Relaxed structures from a DFT study of these cases:
- Zn in place of one Si atom in the top plane of the Mo/Si-terminated tetragonal MoSi2(110) surface
- Zn in place of one Si atom 2.3 Å below the Mo/Si-terminated tetragonal MoSi2(110) surface
- Zn in place of one Si atom 4.5 Å below the Mo/Si-terminated tetragonal MoSi2(110) surface

They can include metastable forms, forms that only their symmetry keeps from distorting, and reference structures, such as a clean host or a free molecule. Many lattices were held, and may come from another functional. Learned potentials proposed many of the starting structures, and made any amorphous part.

A slab (18 Mo, 35 Si and 1 Zn atoms), relaxed in rev-vdW-DF2 with the first 18 atoms held:
54
Lattice="7.8727 0 0 -3.9298 6.8142 0 0 0 24.9" pbc="T T F"
Si -0.647 1.121 5.5
Mo 1.969 1.136 5.5
Si 4.585 1.15 5.5
Mo -1.965 3.407 5.5
Si 0.651 3.421 5.5
Si 3.292 3.393 5.5
Si -3.283 5.693 5.5
Si -0.642 5.664 5.5
Mo 1.974 5.678 5.5
Mo 0 0 7.773
Si 2.616 0.014 7.773
Si -1.318 2.286 7.773
Si 1.322 2.257 7.773
Mo 3.938 2.271 7.773
Si -2.612 4.529 7.773
Mo 0.004 4.543 7.773
Si 2.62 4.557 7.773
Si 1.327 6.8 7.773
Mo 1.969 1.136 10.032
Mo -1.965 3.407 10.034
Si -3.281 5.689 10.05
Mo 1.973 5.679 10.032
Si -0.649 1.125 10.055
Si 4.588 1.147 10.051
Si 0.652 3.418 10.051
Si 3.289 3.397 10.051
Si -0.645 5.668 10.051
Si 2.62 0.004 12.326
Si -1.317 2.284 12.334
Si 1.318 2.261 12.315
Mo 3.935 2.27 12.3
Si -2.617 4.538 12.322
Mo 0.007 4.545 12.3
Si 2.628 4.549 12.326
Mo -3.928 6.81 12.301
Si 1.325 6.805 12.315
Mo 1.97 1.132 14.547
Mo -1.956 3.391 14.538
Mo 1.976 5.676 14.547
Si -0.652 1.131 14.599
Si 4.578 1.142 14.601
Si 0.662 3.424 14.601
Si 3.313 3.389 14.628
Si -0.65 5.644 14.628
Si -3.282 5.691 14.659
Mo -0.048 0.083 16.783
Mo 3.883 2.196 16.789
Si -1.355 2.349 16.836
Si 1.325 2.266 16.814
Mo 0.098 4.553 16.789
Si 2.669 4.573 16.823
Si -1.352 6.794 16.822
Si 1.318 6.802 16.814
Zn -2.62 4.542 17.131

A slab (18 Mo, 35 Si and 1 Zn atoms), relaxed in rev-vdW-DF2 with the first 18 atoms held:
54
Lattice="7.8727 0 0 -3.9298 6.8142 0 0 0 24.9" pbc="T T F"
Si -0.647 1.121 5.5
Mo 1.969 1.136 5.5
Si 4.585 1.15 5.5
Mo -1.965 3.407 5.5
Si 0.651 3.421 5.5
Si 3.292 3.393 5.5
Si -3.283 5.693 5.5
Si -0.642 5.664 5.5
Mo 1.974 5.678 5.5
Mo 0 0 7.773
Si 2.616 0.014 7.773
Si -1.318 2.286 7.773
Si 1.322 2.257 7.773
Mo 3.938 2.271 7.773
Si -2.612 4.529 7.773
Mo 0.004 4.543 7.773
Si 2.62 4.557 7.773
Si 1.327 6.8 7.773
Mo 1.969 1.136 10.029
Mo 5.904 3.405 10.026
Mo 1.977 5.68 10.026
Si 4.588 1.144 10.058
Si 7.223 1.125 10.053
Si 0.655 3.415 10.054
Si 3.29 3.397 10.053
Si -3.28 5.687 10.058
Si -0.647 5.672 10.052
Si 1.315 2.27 12.326
Mo 3.94 2.273 12.296
Si 6.557 2.276 12.32
Si -2.594 4.542 12.339
Mo 0.013 4.527 12.256
Si 2.628 4.55 12.32
Si 1.306 6.792 12.339
Mo 3.94 6.813 12.296
Si 2.62 0.007 12.357
Si -0.646 1.127 14.608
Si 4.571 1.144 14.606
Mo 1.933 1.198 14.572
Si 3.286 3.395 14.607
Mo 5.879 3.356 14.569
Si 0.616 3.482 14.627
Si -3.271 5.702 14.605
Zn -0.658 5.691 14.615
Mo 2.032 5.677 14.569
Si 2.614 0.017 16.818
Mo 3.94 2.273 16.796
Si 6.534 2.269 16.842
Si -2.567 4.516 16.829
Si 2.645 4.565 16.842
Si 1.316 6.754 16.829
Mo 3.941 6.813 16.796
Si 1.329 2.245 16.853
Mo 0.034 4.491 16.892

A slab (18 Mo, 35 Si and 1 Zn atoms), relaxed in rev-vdW-DF2 with the first 18 atoms held:
54
Lattice="7.8727 0 0 -3.9298 6.8142 0 0 0 24.9" pbc="T T F"
Si -0.647 1.121 5.5
Mo 1.969 1.136 5.5
Si 4.585 1.15 5.5
Mo -1.965 3.407 5.5
Si 0.651 3.421 5.5
Si 3.292 3.393 5.5
Si -3.283 5.693 5.5
Si -0.642 5.664 5.5
Mo 1.974 5.678 5.5
Mo 0 0 7.773
Si 2.616 0.014 7.773
Si -1.318 2.286 7.773
Si 1.322 2.257 7.773
Mo 3.938 2.271 7.773
Si -2.612 4.529 7.773
Mo 0.004 4.543 7.773
Si 2.62 4.557 7.773
Si 1.327 6.8 7.773
Mo 1.967 1.135 10.025
Mo -1.964 3.408 10.025
Mo 1.985 5.658 9.981
Si 4.587 1.147 10.082
Si 7.206 1.11 10.073
Si 0.65 3.411 10.053
Si 3.284 3.406 10.053
Si -3.274 5.689 10.053
Si -0.623 5.676 10.073
Mo 0.06 0.005 12.318
Si 2.638 0.016 12.321
Zn 5.234 0.024 12.32
Si 1.317 2.277 12.32
Mo 3.901 2.336 12.317
Si 6.541 2.267 12.321
Mo -0.031 4.493 12.318
Si 5.246 4.542 12.32
Si 2.592 4.605 12.322
Mo 1.964 1.137 14.586
Si 7.212 1.103 14.588
Si 4.582 1.154 14.585
Mo -1.965 3.411 14.586
Si 0.645 3.418 14.608
Si 3.288 3.398 14.607
Si -3.279 5.696 14.608
Si -0.621 5.666 14.588
Mo 1.985 5.658 14.639
Mo 0.005 0.004 16.791
Si 2.611 0.024 16.841
Mo 3.94 2.268 16.781
Si 6.547 2.294 16.841
Mo -0.004 4.539 16.791
Si 1.332 2.242 16.859
Si 5.267 4.512 16.859
Si 2.612 4.57 16.871
Si 1.332 6.789 16.875
